Relaxed structures: amorphous Si22Te28S27Se23

A learned potential made each cell by melting and quenching, and DFT then relaxed it at 0 K.

A cell of the glass, with its volume free (27 S, 23 Se, 22 Si and 28 Te atoms), relaxed in r2SCAN+rVV10:
100
Lattice="14.7144 0 0 0 14.7144 0 0 0 14.7144" pbc="T T T"
Te 12.742 14.169 0.037
Si 8.631 9.145 0.1
Te 13.17 2.246 0.181
Se 1.69 13.552 0.327
Te 1.975 2.035 0.591
Te 8.442 1.142 0.888
S 6.754 9.613 1.006
Te 6.346 4.172 1.196
Te 2.57 9.558 1.54
Se 10.192 9.973 1.519
Te 2.931 5.548 1.842
S 5.299 6.181 1.922
Te 13.439 10.82 1.909
Te 3.695 13.315 1.957
Si 12.434 2.714 2.555
S 10.532 3.722 2.578
S 11.875 7.15 2.56
Te 0.406 8.337 2.811
Te 2.9 2.618 3.08
Se 8.373 6.949 3.143
Si 10.195 8.368 3.183
Te 7.253 0.588 3.425
Se 12.688 0.624 3.442
Se 13.715 4.354 3.51
Si 11.629 5.29 3.554
Te 0.199 12.555 3.585
Se 2.202 6.787 3.926
Se 8.04 12.959 3.859
Te 2.66 14.652 4.118
Te 5.602 12.187 4.421
Te 12.401 11.065 4.588
Te 5.95 9.496 4.909
Te 2.192 11.085 4.863
Si 8.792 5.924 5.131
Se 10.226 9.451 5.115
S 7.592 4.16 5.206
S 10.845 5.544 5.536
S 10.24 14.557 5.644
Si 12.159 0.679 5.69
Se 4.431 5.565 6.293
S 0.979 2.38 6.397
S 12.357 2.599 6.567
Te 13.34 7.43 6.568
S 4.368 1.949 6.849
Si 6.654 5.305 6.767
S 7.981 6.965 6.812
S 13.605 14.303 6.835
Te 1.112 8.08 7.347
Si 14.016 1.594 7.448
Te 1.19 10.824 7.398
Te 5.038 9.424 7.485
Si 9.454 14.486 7.639
S 8.833 12.454 7.665
Si 2.488 1.973 7.834
Si 4.443 3.868 7.822
S 8.018 1.32 7.971
Se 5.214 13.127 8.306
Se 11.73 8.237 8.451
S 2.135 0.068 8.76
Se 6.442 4.312 8.821
S 10.477 3.859 8.955
Si 7.181 12.215 9.008
S 2.733 3.704 9.073
S 10.824 0.301 9.186
Te 7.133 9.704 9.217
Si 9.515 1.984 9.352
S 14.036 2.004 9.553
Se 2.911 7.288 10.197
Si 0.746 0.585 10.307
Si 12.874 7.895 10.365
Si 5.391 13.9 10.448
Se 14.004 5.93 10.522
Se 5.228 1.432 10.781
S 8.69 6.177 10.815
S 14.483 9.271 10.769
Si 9.749 4.319 10.901
S 7.377 13.203 10.897
Se 14.592 13.295 10.983
Si 0.856 7.469 11.167
S 8.796 2.442 11.311
Se 3.665 13.207 11.804
S 1.646 1.664 11.926
Se 11.414 8.478 12.067
Te 12.353 13.987 12.089
Si 3.583 0.746 12.22
Si 3.453 6.706 12.355
Si 10.063 6.684 12.388
S 11.081 4.803 12.494
Se 3.747 4.458 12.734
Se 4.732 10.17 12.749
Te 5.662 7.653 12.987
S 8.46 10.333 13.052
Te 6.249 4.611 13.166
Se 1.456 7.241 13.355
Si 6.521 10.814 13.938
Se 4.318 1.443 14.233
S 6.376 12.902 14.262
Se 9.028 6.897 14.423
Te 1.16 11.003 14.439
Te 8.777 13.389 14.648

A cell of the glass, with its volume free (27 S, 23 Se, 22 Si and 28 Te atoms), relaxed in r2SCAN+rVV10:
100
Lattice="14.738 0 0 0 14.738 0 0 0 14.738" pbc="T T T"
S 12.381 1.747 0.138
Se 11.039 7.593 0.061
Te 6.719 12.094 0.12
Te 3.999 0.078 0.41
Se 14.667 13.753 1.267
Te 9.217 3.183 1.487
Te 4.753 10.532 1.481
Si 12.722 0.187 1.562
Se 0.917 2.691 1.592
Se 10.803 13.708 1.561
Se 1.032 6.399 1.921
Se 6.772 3.731 1.955
Si 10.956 8.756 1.971
Se 12.895 9.973 1.987
Se 9.087 10.094 2.177
Te 6.523 6.236 2.366
Te 7.123 12.968 2.638
Te 5.361 0.484 2.683
Se 12.69 4.877 2.732
Si 0.217 4.462 2.842
Si 14.679 14.159 3.518
S 13.015 0.738 3.609
Se 2.124 9.305 3.657
Te 10.001 2.1 3.828
S 10.65 7.572 3.753
Si 1.338 7.21 4.034
Si 9.326 9.169 4.242
S 1.785 0.178 4.274
Te 11.663 4.072 4.914
S 7.416 8.528 4.944
S 14.404 12.516 4.87
Se 2.933 5.913 5.02
Te 1.313 3.939 5.093
Te 5.938 3.232 5.271
Te 13.882 7.319 5.271
S 3.2 11.988 5.276
Se 10.264 10.849 5.461
Se 8.122 4.651 5.585
Si 1.524 13.261 5.593
Si 2.535 10.027 5.776
Se 4.382 8.867 6.511
S 14.194 1.484 6.679
Te 7.893 6.913 6.699
S 6.138 12.03 6.765
S 11.331 14.191 6.889
S 0.927 10.09 7.186
Si 0.263 8.035 7.381
Te 11.124 9.409 7.44
S 8.006 0.105 7.535
Te 5.287 2.141 7.665
S 1.792 13.699 7.664
Si 12.549 0.892 7.907
Si 5.256 10.442 7.901
Se 11.302 2.782 8.224
Si 0.558 0.587 8.272
Te 3.006 3.611 8.279
Si 7.195 13.013 8.316
S 1.749 6.841 8.375
Si 9.79 13.996 8.367
S 9.044 12.079 8.847
S 13.466 7.832 8.862
S 6.967 9.674 8.949
Te 12.443 11.39 8.904
S 3.626 10.999 9.134
S 13.643 0.054 9.546
Se 1.88 1.831 9.661
Si 0.25 6.78 9.912
S 9.206 5.963 10.021
S 5.993 13.639 9.981
Si 10.187 2.055 10.08
S 8.146 2.664 10.114
S 10.396 14.706 10.318
S 14.361 4.795 10.392
Si 4.596 12.154 10.625
Se 5.576 6.882 10.781
Si 6.41 9.022 10.913
Si 9.093 4.206 11.245
Si 7.756 6.595 11.461
Te 12.374 10.491 11.573
S 10.906 3.203 11.741
Se 3.071 13.439 11.738
Se 0.714 7.922 11.783
Te 0.966 11.936 11.825
S 8.183 8.594 12.04
Se 5.387 10.629 12.149
Te 4.699 2.999 12.207
Si 0.321 4.602 12.406
Se 0.658 2.355 12.737
Se 2.085 6.073 12.752
S 8.029 5.025 12.891
Te 10.076 11.308 12.962
Te 5.969 0.846 13.363
Te 10.107 13.869 13.84
Se 13.474 4.969 14.034
Te 3.862 4.342 14.431
Te 13.366 8.946 14.401
Te 1.115 10.959 14.422
Si 14.178 2.878 14.604
Te 5.436 6.655 14.596
Te 3.123 9.001 14.621

A cell of the glass, with its volume free (27 S, 23 Se, 22 Si and 28 Te atoms), relaxed in r2SCAN+rVV10:
100
Lattice="14.6572 0 0 0 14.6572 0 0 0 14.6572" pbc="T T T"
Se 13.371 1.893 0.053
Te 2.796 9.243 0.513
Si 6.709 11.742 0.481
Se 10.972 12.955 0.543
Si 11.833 5.209 0.983
Te 0.071 9.004 0.982
Se 2.104 3.449 1.197
S 11.125 7.211 1.337
S 8.297 10.757 1.53
Si 14.489 3.138 1.561
Te 7.257 6.301 1.564
Se 10.477 3.528 1.742
S 13.82 5.173 1.704
Se 5.091 12.488 1.918
Se 3.547 7.331 2.071
Si 9.543 12.355 2.214
Se 14.375 12.871 2.517
S 3.059 0.541 2.877
S 8.378 13.957 3.037
Si 2.062 2.381 3.234
Te 0.107 10.428 3.287
Te 5.637 5.03 3.432
S 11.749 0.398 3.463
S 14.611 2.194 3.485
Se 10.984 11.353 3.662
Si 12.51 13.068 3.804
Si 10.291 3.945 3.964
Si 9.815 0.235 4.325
Te 3.516 8.618 4.316
S 9.165 5.699 4.502
Te 5.53 11.158 4.611
Se 8.906 2.294 4.753
Se 2.938 3.753 4.883
Se 7.807 9.712 4.917
S 3.102 12.347 4.915
Si 3.251 14.409 4.875
Se 12.25 4.443 5.014
Te 5.359 6.789 5.49
S 4.972 0.754 5.703
S 13.29 12.963 5.795
Si 10.701 5.836 5.99
S 1.716 0.672 6.083
Se 11.339 8.032 6.108
S 9.805 13.787 6.153
Si 3.365 2.013 6.32
S 0.136 6.761 6.31
S 6.39 12.306 6.729
Si 11.805 14.03 6.862
Si 7.647 10.605 6.974
Te 1.039 10.714 7.095
S 12.245 1.458 7.163
Si 13.2 7.723 7.386
Te 7.234 4.519 7.655
Te 2.985 8.91 7.699
S 0.34 3.419 7.891
S 9.505 11.075 7.917
Te 9.946 4.731 8.128
Si 0.291 5.548 8.072
Se 13.649 9.765 8.32
Se 3.959 2.664 8.403
S 6.903 9.247 8.494
Te 3.657 12.99 8.592
S 11.942 13.362 8.861
Si 11.738 0.831 9.119
Si 2.06 3.7 9.147
S 2.151 5.822 9.071
Se 13.019 6.217 9.113
Si 8.775 9.74 9.389
Te 1.583 14.299 9.64
S 9.739 1.365 9.712
S 10.083 8.113 9.799
Te 6.366 5.704 9.969
Te 5.756 13.855 10.342
Te 3.567 9.037 10.446
Se 12.814 1.429 11.041
Se 1.941 2.902 11.263
Te 1.129 12.127 11.343
Te 1.023 8.534 11.395
S 8.612 10.53 11.369
Si 10.637 0.814 11.567
Te 7.415 3.756 11.648
Si 9.769 8.802 11.79
S 10.441 13.363 11.844
Se 4.55 0.617 11.904
Te 0.1 4.428 12.141
Te 3.932 11.442 12.664
S 11.634 8.899 12.859
Te 1.496 6.528 13.208
Se 8.644 7.386 13.166
Te 5.377 3.528 13.442
Se 11.635 5.143 13.361
Se 9.73 1.569 13.489
Te 14.381 12.788 13.619
Si 9.581 13.915 13.712
Si 10.789 7.212 13.883
S 5.936 10.253 13.868
Se 7.35 13.682 14.02
Te 3.923 13.735 14.222
Te 5.277 6.149 14.317
Te 0.971 0.45 14.378

A cell of the glass, with its volume free (27 S, 23 Se, 22 Si and 28 Te atoms), relaxed in r2SCAN+rVV10:
100
Lattice="14.606 0 0 0 14.606 0 0 0 14.606" pbc="T T T"
Si 5.642 1.805 0.066
Te 0.108 0.972 0.25
Se 11.8 7.18 0.305
Si 9.044 0.756 0.391
Te 11.122 2.161 0.466
Si 3.804 14.373 0.517
Si 7.555 6.965 0.786
S 8.701 5.18 1.085
Si 4.362 11.12 1.084
S 7.455 2.009 1.158
S 5.472 6.717 1.233
S 6.321 10.249 1.331
S 3.936 1.751 1.368
Te 14.452 4.485 1.534
Si 12.714 11.955 1.566
S 0.11 11.23 1.728
S 9.2 13.61 1.684
Si 10.136 6.596 1.773
S 3.194 9.425 1.75
Si 13.006 6.419 2.101
Si 5.15 8.656 2.11
Se 8.72 8.345 2.181
Se 4.237 13.02 2.335
S 11.713 10.375 2.614
S 12.671 13.812 2.641
Si 10.612 14.339 3.116
Te 10.638 2.253 3.187
Se 14.482 7.83 3.152
Si 13.758 9.994 3.201
S 11.326 6.007 3.416
Te 1.136 1.229 3.899
Se 5.634 8.439 4.326
Te 3.99 4.514 4.416
Se 7.118 0.378 4.499
Te 3.488 7.178 4.912
Se 7.895 5.574 4.96
Te 1.588 12.248 5.029
S 10.404 13.382 5.036
Se 7.47 11.284 5.269
Se 14.197 10.664 5.377
Te 3.236 1.198 5.611
Te 12.94 4.004 5.622
Si 8.322 13.38 5.591
Te 13.753 0.412 5.683
Se 3.729 11.037 5.715
S 9.94 8.491 6.038
Se 9.823 2.414 6.372
Si 7.806 1.324 6.479
Si 8.49 7.01 6.629
Si 8.353 4.123 6.672
Te 2.636 3.79 6.81
Si 8.531 9.926 6.791
Te 12.414 6.272 7.024
S 6.629 2.94 7.214
Te 0.477 6.679 7.522
Se 6.918 8.451 7.457
S 4.38 12.226 7.479
Te 14.079 2.323 7.592
S 8.05 14.135 7.594
Te 3.785 6.574 7.98
S 9.058 5.555 8.102
S 9.35 11.235 8.255
Te 0.762 12.711 8.698
S 12.46 9.718 8.906
S 1.216 0.297 9.186
Te 3.241 2.608 9.401
Te 3.267 11.365 9.435
Si 10.545 10.223 9.733
S 10.144 0.93 10.047
Se 6.346 5.153 10.323
Te 0.035 6.034 10.268
Te 12.388 4.175 10.42
Te 3.748 5.12 10.446
Se 0.95 8.727 10.358
Te 5.671 9.229 10.518
Se 9.709 8.298 10.623
Si 13.68 9.977 10.662
S 6.79 1.503 10.842
S 10.655 11.848 11.117
Se 14.302 12.131 11.055
Te 12.305 1.47 11.201
Si 8.808 1.42 11.589
Si 6.805 3.437 11.75
Se 7.144 10.836 11.843
Se 8.991 3.564 12.384
Si 8.59 9.187 12.429
Te 4.129 8.192 12.535
S 12.787 9.304 12.477
Te 2.163 10.113 12.46
Te 0.474 2.557 12.599
Si 11.372 10.857 12.874
Se 7.591 7.243 13.098
S 8.889 14.457 13.079
Te 13.506 4.726 13.334
Se 5.253 3.683 13.407
Se 4.03 11.747 13.57
S 5.403 14.553 13.697
S 9.775 10.023 13.999
Se 12.178 12.634 14.054
Se 1.818 13.847 14.088

A cell of the glass, with its volume free (27 S, 23 Se, 22 Si and 28 Te atoms), relaxed in r2SCAN+rVV10:
100
Lattice="14.6678 0 0 0 14.6678 0 0 0 14.6678" pbc="T T T"
Se 1.229 3.123 0.009
Si 9.936 5.941 0.096
Se 10.447 11.658 0.086
S 2.434 11.161 0.302
Si 8.433 12.674 0.539
Si 13.057 4.446 0.808
Te 5.204 5.528 1.022
S 6.857 11.273 0.994
S 10.959 4.387 1.162
S 1.745 6.551 1.427
S 8.519 6.56 1.581
Si 10.083 7.96 1.94
Se 4.923 13.838 1.939
Te 5.996 3.095 2.03
Te 11.079 0.426 2.097
S 14.46 9.234 2.112
S 14.459 12.664 2.379
Te 8.443 14.201 2.514
S 9.237 9.68 2.823
S 13.704 4.66 2.854
Si 0.967 5.526 3.121
Se 14.535 1.422 3.17
Se 3.399 8.789 3.194
Te 3.63 0.878 3.349
S 11.591 7.489 3.399
Si 13.985 10.847 3.395
Si 1.182 8.836 3.722
Se 2.511 3.95 3.792
Si 0.214 14.011 3.994
S 11.994 11.101 4.142
Se 10.974 1.925 4.18
Si 10.836 9.301 4.193
Te 3.872 11.163 4.232
Te 6.03 6.38 4.276
Te 6.521 11.06 4.674
Si 13.074 1.405 4.936
Se 0.609 6.96 4.872
Se 2.299 13.942 4.932
S 0.663 10.472 5.006
Te 8.265 4.884 5.181
Te 7.247 2.341 5.511
Te 3.945 5.135 5.561
Se 13.385 13.946 5.731
Se 9.743 9.004 6.17
Te 13.585 3.182 6.629
Se 9.011 13.986 6.671
Te 5.322 14.551 6.948
Te 1.442 2.136 7.209
S 12.373 6.544 7.209
Se 6.709 10.884 7.227
Si 11.378 8.384 7.633
Si 7.17 13.075 7.646
Se 10.527 12.448 7.68
Te 3.586 8.333 7.766
Se 12.75 10.185 7.81
Te 5.817 2.865 7.863
Te 6.763 5.579 8.053
Te 2.064 10.501 8.377
Se 10.257 4.032 8.94
Si 11.414 5.995 9.041
Te 2.213 3.831 9.182
S 10.342 7.804 9.416
Te 14.485 9.528 9.591
Si 9.683 12.949 9.731
S 7.542 12.882 9.778
Te 5.292 8.536 9.945
Se 13.514 13.321 9.913
Se 10.097 0.448 10.326
S 13.23 2.184 10.439
S 12.76 5.535 10.632
Te 5.489 5.87 10.568
Te 6.39 2.24 10.692
Si 11.722 3.674 10.672
Te 4.175 0.68 10.763
Si 12.292 0.314 10.891
S 10.577 11.509 11.062
Se 2.259 2.306 11.242
S 2.113 9.692 12.138
Si 13.953 13.027 12.137
S 1.39 13.271 12.415
Se 10.65 3.135 12.604
S 8.087 9.81 12.617
S 5.042 11.569 12.559
Te 8.877 4.974 12.677
Se 2.407 6.095 12.729
Si 9.304 11.597 12.762
S 12.599 14.437 12.952
Se 8.053 13.483 13.079
S 13.752 11.156 13.195
Si 1.208 11.3 13.234
Te 4.103 4.247 13.434
Si 3.671 10.222 13.483
Si 6.398 10.434 13.74
S 13.69 5.973 14.134
Te 6.606 1.981 14.227
S 5.077 8.792 14.208
Te 4.547 0.091 14.269
Si 1.056 5.407 14.4
Se 10.993 7.96 14.511
S 13.662 2.617 14.624

A cell of the glass, with its volume free (27 S, 23 Se, 22 Si and 28 Te atoms), relaxed in r2SCAN+rVV10:
100
Lattice="14.7236 0 0 0 14.7236 0 0 0 14.7236" pbc="T T T"
Se 6.542 13.383 0.047
Si 14.274 13.623 0.614
S 8.939 11.066 0.66
S 6.07 5.819 0.781
S 12.277 6.834 0.932
S 6.585 2.454 0.963
Te 2.802 0.061 1.078
S 12.215 13.458 1.202
S 8.75 7.518 1.308
Se 9.935 1.529 1.413
Si 8.505 3.302 1.362
Se 0.375 0.82 1.526
Si 13.571 8.447 1.591
Si 7.192 11.844 1.603
S 0.326 11.928 1.715
Te 12.172 2.749 1.887
Te 0.069 4.761 1.921
Se 11.925 9.938 2.116
Se 5.575 10.308 2.076
Si 7.386 6.298 2.409
Si 13.036 11.909 2.421
Te 2.507 7.701 2.633
Te 6.45 0.95 2.861
Te 2.533 4.938 3.099
Se 8.481 4.509 3.328
Se 0.166 8.286 3.464
S 7.61 12.56 3.573
Se 6.052 7.247 3.984
S 9.13 9.505 4.141
Si 5.876 11.381 4.061
Te 2.274 1.301 4.472
Te 2.292 11.206 4.496
Se 12.476 12.001 4.624
Se 4.24 12.845 4.637
S 11.377 7.148 4.702
Te 5.002 2.189 4.771
S 10.675 2.301 4.987
Se 13.436 4.407 5.12
Si 7.439 8.652 5.122
Te 12.686 14.367 5.609
Si 10.113 8.497 5.732
S 6.124 10.175 5.806
Si 12.304 6.016 6.248
Te 9.04 1.232 6.395
Si 11.977 3.178 6.448
Te 3.999 5.537 6.514
Se 2.612 9.646 6.495
S 8.419 7.608 6.699
Te 7.425 3.463 6.965
S 11.084 9.87 7.062
Te 2.339 1.604 7.223
Te 1.665 4.261 7.371
Se 14.461 11.397 7.545
Se 10.86 4.841 7.558
Se 13.66 7.293 7.564
Se 13.126 2.047 7.97
Te 14.022 13.942 8.034
Si 1.904 11.137 8.074
S 3.096 12.916 8.17
Te 4.716 7.356 8.4
Si 12.008 8.578 8.492
Te 5.985 2.187 8.877
S 5.85 10.83 9.134
Se 6.797 6.444 9.555
S 10.536 7.552 9.688
Si 4.01 11.752 9.721
S 7.967 13.409 9.805
S 13.001 9.624 10.047
S 2.433 10.341 10.006
Te 12.032 13.326 9.951
Te 10.476 1.418 10.185
Te 2.198 5.227 10.369
Si 6.592 12.048 10.705
Se 9.243 3.736 10.777
Te 0.742 2.928 10.915
Si 7.199 2.857 11.035
Si 11.913 8.168 11.191
Te 2.71 1.009 11.271
S 4.714 12.899 11.37
Si 8.746 14.671 11.368
Si 6.144 6.242 11.747
Se 13.212 6.458 11.982
Te 12.966 0.349 12.119
Se 7.475 10.631 12.232
S 7.244 1.107 12.316
Se 5.748 4.078 12.355
S 4.573 7.49 12.368
S 7.972 7.044 12.597
Te 2.5 6.185 13.043
S 11.234 8.979 13.03
Se 9.895 13.483 12.954
Se 0.057 13.419 13.152
Si 8.197 12.184 13.729
Te 3.702 1.652 13.774
Si 12.821 7.737 13.808
Te 12.718 2.989 13.863
Te 0.694 3.9 14.031
S 9.116 4.417 14.374
Si 7.946 6.199 14.537
S 14.546 8.831 14.469
